Relaxed structures: amorphous Ta42Al39Hf19 oxide

A learned potential made each cell by melting and quenching, and DFT then relaxed it at 0 K.

A cell of the glass, with its volume free (Al13Hf6O64Ta13), relaxed in r2SCAN+rVV10:
96
Lattice="10.703 0 0 0 10.703 0 0 0 10.703" pbc="T T T"
O 2.5 10.196 0.009
O 1.258 5.515 0.075
O 1.034 1.883 0.628
O 9.405 6.382 0.659
Ta 7.955 2.897 0.824
O 9.654 3.886 0.938
O 3.722 1.998 1.2
Ta 5.652 6.023 1.339
O 7.252 4.804 1.401
O 4.167 4.757 1.465
O 7.119 7.557 1.477
O 1.689 7.986 1.512
Al 2.494 9.531 1.627
Hf 2.312 6.039 1.715
O 4.165 7.271 1.786
O 9.566 8.908 2.016
O 7.124 10.381 2.035
Ta 0.596 2.517 2.446
O 1.832 4.111 2.408
O 7.634 2.291 2.512
Hf 9.145 5.483 2.516
Al 0.365 8.34 2.668
O 3.867 9.836 2.668
Hf 3.638 3.24 2.776
O 0.35 6.3 2.793
Ta 7.879 8.797 2.759
O 1.259 10.002 2.835
O 9.969 1.445 3.108
Hf 5.597 0.034 3.209
O 2.065 1.806 3.438
O 10.106 3.858 3.425
O 5.845 6.17 3.352
O 4.915 1.885 3.536
O 2.734 6.37 3.774
O 8.579 7.066 3.753
O 6.054 8.816 3.816
Al 8.794 2.67 3.867
Hf 4.312 7.728 3.901
O 7.811 4.396 4.045
O 4.661 4.06 4.426
Al 1.123 6.411 4.474
O 0.36 8.051 4.484
O 8.589 9.515 4.6
Ta 2.123 10.49 4.553
Ta 6.248 5.065 4.884
O 2.964 8.844 4.932
O 6.384 0.551 4.998
Al 9.395 7.995 5.118
O 3.577 0.705 5.308
O 8.64 1.87 5.474
Al 7.991 0.163 5.592
Ta 4.894 2.115 5.591
O 4.994 6.78 5.657
O 0.801 0.126 5.771
O 0.87 5.324 5.77
O 6.472 3.341 6.009
O 7.02 5.776 6.522
O 3.66 3.116 6.569
O 9.355 7.229 6.585
O 0.732 2.579 6.778
Al 8.048 2.958 6.769
O 9.139 4.344 6.927
O 5.381 1.262 7.246
O 8.188 10.278 7.225
Ta 0.396 4.308 7.286
Al 1.004 0.896 7.399
Al 8.55 6.055 7.531
Ta 5.586 6.868 7.518
O 2.13 10.167 7.816
O 4.647 8.513 7.918
Al 3.693 3.966 8.064
O 4.801 5.324 8.144
O 7.642 2.084 8.231
O 2.18 4.793 8.24
O 7.237 7.446 8.243
O 10.318 0.68 8.553
O 0.008 6 8.55
Ta 3.251 9.317 8.918
Ta 5.903 1.586 9.013
O 1.69 1.767 8.958
Ta 8.563 10.636 9
O 10.483 3.6 9.186
Al 1.615 6.184 9.197
O 4.145 2.735 9.283
O 8.415 5.493 9.274
O 2.489 7.665 9.348
O 4.33 0.268 9.476
O 6.773 0.069 9.707
Al 10.682 1.982 9.818
O 8.856 8.988 9.782
Al 10.066 5.105 10.152
Hf 7.904 7.227 10.222
Ta 2.964 1.445 10.306
O 5.87 6.585 10.283
O 9.011 1.525 10.531
O 6.398 2.743 10.519

A cell of the glass, with its volume free (Al12Hf6O65Ta14), relaxed in r2SCAN+rVV10:
97
Lattice="10.7593 0 0 0 10.7593 0 0 0 10.7593" pbc="T T T"
O 10.638 7.297 0.36
O 7.382 0.842 0.459
O 6.703 8.535 0.686
O 0.739 9.771 0.83
O 9.602 2.079 0.897
O 8.019 5.616 0.917
Al 0.323 2.966 1.117
Al 9.846 5.776 1.065
Hf 5.622 10.437 1.105
O 5.467 5.97 1.233
O 4.32 1.361 1.328
Al 6.925 6.975 1.414
O 1.872 2.132 1.641
Al 8.14 1.814 1.741
O 2.786 5.901 1.733
O 0.032 4.515 1.818
Al 10.704 8.441 1.774
O 3.854 9.551 1.881
O 7.146 3.007 2.542
O 4.386 3.784 2.522
O 9.821 6.874 2.568
O 9.39 9.378 2.655
O 6.628 10.275 2.843
Ta 3.362 2.054 2.936
Hf 6.137 4.736 2.87
O 1.311 8.187 2.916
O 6.871 6.765 3.18
O 8.584 1.246 3.376
Ta 3.048 5.139 3.397
Ta 2.797 9.265 3.4
O 2.591 0.429 3.803
Ta 8.21 10.148 3.824
O 2.391 3.405 3.9
O 4.804 1.796 4.201
O 4.688 5.733 4.159
Ta 10.666 6.493 4.197
O 4.174 8.474 4.312
Al 7.594 2.46 4.363
O 1.713 5.968 4.465
O 6.912 4.114 4.714
Hf 5.848 7.421 4.89
O 9.619 5.254 5.001
O 10.25 7.976 5.225
O 7.137 9.11 5.216
O 0.601 1.653 5.266
O 1.625 9.444 5.312
O 6.854 1.099 5.417
O 9.065 0.029 5.548
Al 1.797 0.412 5.662
O 8.78 2.895 5.705
Al 8.142 4.75 5.876
O 7.367 6.468 5.9
Ta 5.014 1.574 6.058
O 3.285 0.978 6.397
Ta 9.989 1.624 6.486
O 4.825 7.266 6.617
O 5.203 3.264 6.837
Ta 0.376 8.789 6.783
Ta 7.536 10.38 6.907
O 1.811 7.526 7.158
O 0.61 10.728 7.185
O 5.631 0.233 7.346
O 9.13 9.143 7.285
Hf 8.18 7.319 7.528
O 8.264 5.034 7.683
O 10.162 7.002 7.69
O 10.591 2.727 7.811
O 8.333 0.951 7.982
Ta 3.584 7.511 7.976
O 6.863 8.903 8.021
O 3.627 9.354 8.068
O 2.743 2.937 8.411
O 3.815 5.461 8.354
O 1.169 5.174 8.452
Al 1.111 3.495 8.645
Ta 4.532 3.749 8.587
Al 4.379 0.063 8.749
O 0.537 8.752 8.901
O 4.715 1.808 9.29
Ta 0.492 6.668 9.272
O 7.523 6.953 9.388
O 6.046 4.569 9.486
Ta 7.943 4.883 9.569
O 4.833 7.41 9.591
O 2.617 0.336 9.683
O 10.082 0.475 9.695
O 8.217 3.082 9.718
Al 6.29 8.398 9.678
O 2.34 7.07 9.826
O 5.407 10.007 9.939
Ta 0.862 10.311 9.858
Al 8.631 1.412 9.952
O 9.886 5.324 9.992
O 1.066 2.895 10.278
Hf 2.996 2.155 10.555
O 3.771 3.999 10.557
Hf 3.875 5.976 10.736

A cell of the glass, with its volume free (Al13Hf7O66Ta13), relaxed in r2SCAN+rVV10:
99
Lattice="10.8068 0 0 0 10.8068 0 0 0 10.8068" pbc="T T T"
O 9.312 6.324 0.09
Ta 8.118 8.174 0.115
Hf 5.979 10.785 0.055
Hf 4.843 7.745 0.184
O 1.483 1.603 0.257
O 9.879 1.641 0.392
O 6.317 3.736 0.391
O 2.189 3.862 0.394
Ta 0.282 10.688 0.361
O 4.482 1.641 0.625
O 9.826 9.12 0.659
O 7.193 1.41 0.762
O 6.451 8.881 0.847
O 1.807 9.783 0.849
Al 6.419 5.383 0.889
O 10.1 4.006 1.365
O 4.848 5.938 1.364
Ta 2.913 2.26 1.539
Al 5.871 2.464 1.613
O 3.852 8.423 1.701
Hf 9.406 5.784 2.049
Hf 8.755 1.419 2.098
O 8.341 7.664 2.103
O 5.348 10.704 2.097
O 10.501 0.153 2.293
O 4.348 3.393 2.326
O 7.399 5.29 2.36
O 2.819 0.704 2.607
O 10.672 7.09 2.712
Ta 2.82 9.613 2.674
Hf 9.754 9.06 2.828
O 8.079 10.468 2.751
O 1.507 2.874 2.895
O 6.883 2.039 3.072
Hf 4.044 5.318 3.118
O 2.384 6.199 3.091
O 1.162 8.949 3.419
Ta 6.28 0.156 3.686
O 9.525 2.298 3.827
Al 1.189 7.18 3.832
O 5.402 6.584 4.054
O 9.242 5.444 4.225
Ta 7.289 5.919 4.327
O 3.628 9.105 4.288
O 6.252 9.165 4.404
Ta 0.672 2.33 4.494
O 4.827 0.988 4.617
O 3.795 4.207 4.805
O 9.382 9.123 4.777
O 6.788 4.344 5.017
Al 4.763 7.996 5.048
O 2.16 1.487 5.286
O 7.561 0.433 5.352
Al 8.782 1.688 5.365
O 0.461 3.866 5.464
O 0.707 6.658 5.461
O 10.394 0.91 5.658
Al 10.319 5.364 5.673
O 7.674 7.099 5.686
O 3.355 6.844 5.801
Al 10.378 9.956 5.988
Hf 7.426 9.121 6.111
Ta 3.888 1.589 6.157
O 1.113 9.215 6.281
O 8.472 3.065 6.44
Ta 3.713 4.933 6.514
O 5.486 8.298 6.618
O 5.792 2.248 6.727
Al 6.711 3.791 6.705
O 5.444 5.055 7.032
Ta 1.898 7.698 7.002
O 3.265 3.159 7.133
O 9.141 9.663 7.209
O 3.994 0.167 7.268
O 9.706 5.49 7.358
O 6.477 10.169 7.633
Al 6.563 1.064 7.809
O 2.369 5.639 7.835
O 3.214 8.517 7.902
Al 4.779 9.414 7.867
Al 8.744 2.905 8.198
O 8.302 1.215 8.252
O 7.176 3.72 8.513
O 0.595 7.502 8.458
Al 8.986 10.46 8.758
Ta 10.042 6.386 8.977
O 8.709 7.74 9.044
O 10.163 3.192 9.109
O 5.768 1.482 9.311
O 10.627 10.577 9.36
O 4.284 4.224 9.467
Al 5.779 3.246 9.574
Ta 2.676 5.16 9.713
O 4.9 9.365 9.684
O 0.639 5.156 9.892
O 7.839 9.968 10.024
O 3.167 6.806 10.233
O 6.684 6.693 10.564
Ta 0.231 3.221 10.769

A cell of the glass, with its volume free (Al14Hf6O68Ta14), relaxed in r2SCAN+rVV10:
102
Lattice="10.743 0 0 0 10.743 0 0 0 10.743" pbc="T T T"
Al 1.548 3.559 0.188
O 0.417 2.151 0.615
Ta 9.308 2.778 0.6
O 3.05 2.847 0.897
O 3.511 5.987 0.89
O 5.953 4.796 1.146
O 5.987 10.148 1.057
O 0.857 10.19 1.111
O 8.484 1.278 1.232
Hf 7.603 6.103 1.199
Ta 4.338 1.61 1.333
O 8.328 4.088 1.578
O 0.723 4.473 1.638
O 7.592 8.219 1.575
O 1.532 7.323 1.734
O 3.468 0.259 2.227
Al 0.329 6.101 2.232
O 9.414 6.499 2.157
O 5.189 7.809 2.3
O 5.444 2.45 2.49
Ta 3.597 6.99 2.539
O 10.055 2.549 2.725
Ta 1.019 9.21 2.656
Ta 6.347 9.373 2.915
Hf 6.607 4.06 3.012
Al 8.616 1.438 3.065
O 7.258 0.246 3.348
O 7.265 5.973 3.258
O 10.26 8.485 3.379
O 2.808 8.603 3.379
Ta 0.564 3.629 3.624
Al 8.724 7.299 3.671
O 2.497 3.535 3.753
O 0.699 5.616 3.915
O 4.067 5.819 3.882
Al 3.382 10.418 3.911
O 7.837 2.796 3.966
O 1.48 10.535 4.002
O 5.002 9.709 4.121
O 9.511 0.441 4.221
O 7.664 8.677 4.195
O 3.812 1.179 4.873
O 1.056 2.107 4.979
O 5.817 3.903 4.976
O 10.18 3.958 5.148
Al 7.903 10.361 5.096
O 9.262 6.649 5.228
Ta 2.929 2.678 5.435
Al 4.761 5.259 5.424
Ta 0.141 0.447 5.593
Al 7.131 2.826 5.617
O 7.043 1.098 5.849
Ta 10.571 5.632 6.002
O 5.707 6.548 6.064
O 9.242 10.166 6.293
O 3.549 4.392 6.394
O 1.199 6.881 6.382
O 6.563 9.57 6.439
O 1.221 9.939 6.473
O 8.008 3.555 6.966
O 2.429 1.961 7.105
Al 6.021 0.462 7.169
O 10.387 1.493 7.172
Ta 5.919 7.98 7.206
Al 1.046 8.391 7.203
O 1.085 4.285 7.316
O 4.047 8.353 7.306
O 5.595 2.152 7.808
O 9.549 5.728 7.772
O 4.382 0.068 7.886
O 10.145 8.497 7.883
Al 0.465 2.787 8.134
O 7.481 7.401 8.137
Al 2.659 4.8 8.189
Hf 9.201 10.418 8.297
O 7.319 0.424 8.603
Ta 8.227 4.355 8.622
Hf 3.6 1.806 8.737
O 1.898 8.403 8.732
O 6.437 4.852 8.871
O 3.561 6.261 8.899
Ta 3.596 9.312 8.988
O 3.894 3.794 9.121
Ta 9.288 7.27 9.072
O 5.603 8.978 9.099
Al 6.525 1.85 9.29
O 9.913 3.39 9.333
O 1.661 2.405 9.404
O 10.488 0.298 9.507
O 2.724 0.196 9.834
O 8.485 9.004 9.847
O 1.656 4.999 9.864
O 7.711 2.897 9.969
Hf 4.92 5.28 10.142
O 8.58 5.754 10.139
O 0.034 7.214 10.201
O 5.15 1.522 10.322
Hf 2.064 6.961 10.305
Al 1.078 0.67 10.531
O 6.191 6.999 10.609
Ta 6.734 8.838 10.647
O 3.521 8.454 10.666

A cell of the glass, with its volume free (Al12Hf6O65Ta14), relaxed in r2SCAN+rVV10:
97
Lattice="10.5631 0 0 0 10.5631 0 0 0 10.5631" pbc="T T T"
Ta 9.91 3.605 0.073
O 4.433 10.355 0.101
Ta 2.494 9.797 0.246
O 9.794 5.421 0.326
O 0.928 2.592 0.405
Ta 0.03 7.219 0.423
O 3.42 4.876 0.707
O 8.748 7.842 0.748
O 6.645 0.9 0.781
Al 2.645 3.263 0.816
Ta 6.956 3.03 0.885
O 6.646 4.847 0.856
Hf 8.15 9.928 1.15
O 1.117 8.825 1.237
O 4.168 2.36 1.47
O 8.748 3.02 1.529
Al 4.641 0.635 1.644
O 3.131 7.206 1.649
Hf 7.142 6.72 1.668
O 6.641 8.733 1.993
O 2.862 0.098 2.057
O 0.433 6.724 2.247
O 1.765 4.126 2.337
Al 2.925 5.533 2.397
O 6.373 2.914 2.745
O 9.065 10.25 2.807
O 8.402 5.988 2.911
O 5.416 0.115 3.117
Al 4.549 2.946 3.132
O 4.318 4.698 3.227
O 5.77 6.902 3.237
Hf 1.799 8.215 3.177
Al 9.959 6.162 3.641
O 2.993 2.31 3.74
Ta 5.604 8.904 3.746
Al 2.222 0.731 3.786
O 3.732 8.648 3.772
O 2.274 6.366 3.937
Al 1.312 3.534 3.962
O 1.118 9.935 4.008
O 0.709 1.88 4.069
Hf 9.798 0.571 4.333
O 8.515 2.093 4.313
Al 5.334 5.626 4.295
O 10.241 7.758 4.445
O 0.029 4.801 4.641
O 7.384 8.444 4.697
O 5.069 2.433 4.791
Ta 6.934 2.883 4.898
O 6.54 4.746 5.24
O 2.361 3.969 5.356
O 3.142 0.583 5.507
Al 2.593 5.681 5.496
Al 3.411 2.524 5.703
O 4.31 5.967 5.687
O 5.327 9.44 5.668
Ta 8.891 8.279 5.75
O 9.093 10.198 5.938
O 8.827 6.297 6.023
O 6.877 2.225 6.575
Ta 10.085 5.146 6.743
Ta 3.961 9.961 6.743
O 1.482 6.125 6.76
O 4.405 3.467 7.032
O 9.038 3.643 6.975
O 2.733 8.592 7.045
O 0.066 8.65 7.067
O 2.296 2.19 7.206
O 6.246 6.905 7.203
Ta 5.361 5.181 7.271
O 8.183 8.469 7.744
O 4.516 0.89 8.018
O 10.45 1.053 7.954
Al 7.765 2.842 7.994
Ta 1.215 7.607 8.082
O 6.725 4.343 8.154
O 10.174 6.288 8.234
O 5.295 9.284 8.289
O 7.617 0.886 8.457
Al 4.277 2.591 8.547
O 4.1 5.721 8.539
Hf 9.374 10.073 8.525
Ta 1.265 2.11 8.698
Ta 6.544 7.96 8.697
O 0.23 3.719 8.81
Ta 6.016 0.421 9.38
O 0.088 8.562 9.482
O 1.793 0.41 9.646
O 5.712 2.395 9.646
O 2.965 2.839 9.634
O 2.922 8.415 9.583
O 8.299 3.05 9.722
O 1.522 6.505 9.901
O 7.154 9.434 9.878
Hf 3.681 6.582 10.328
O 5.802 7.097 10.26
O 9.418 0.101 10.404
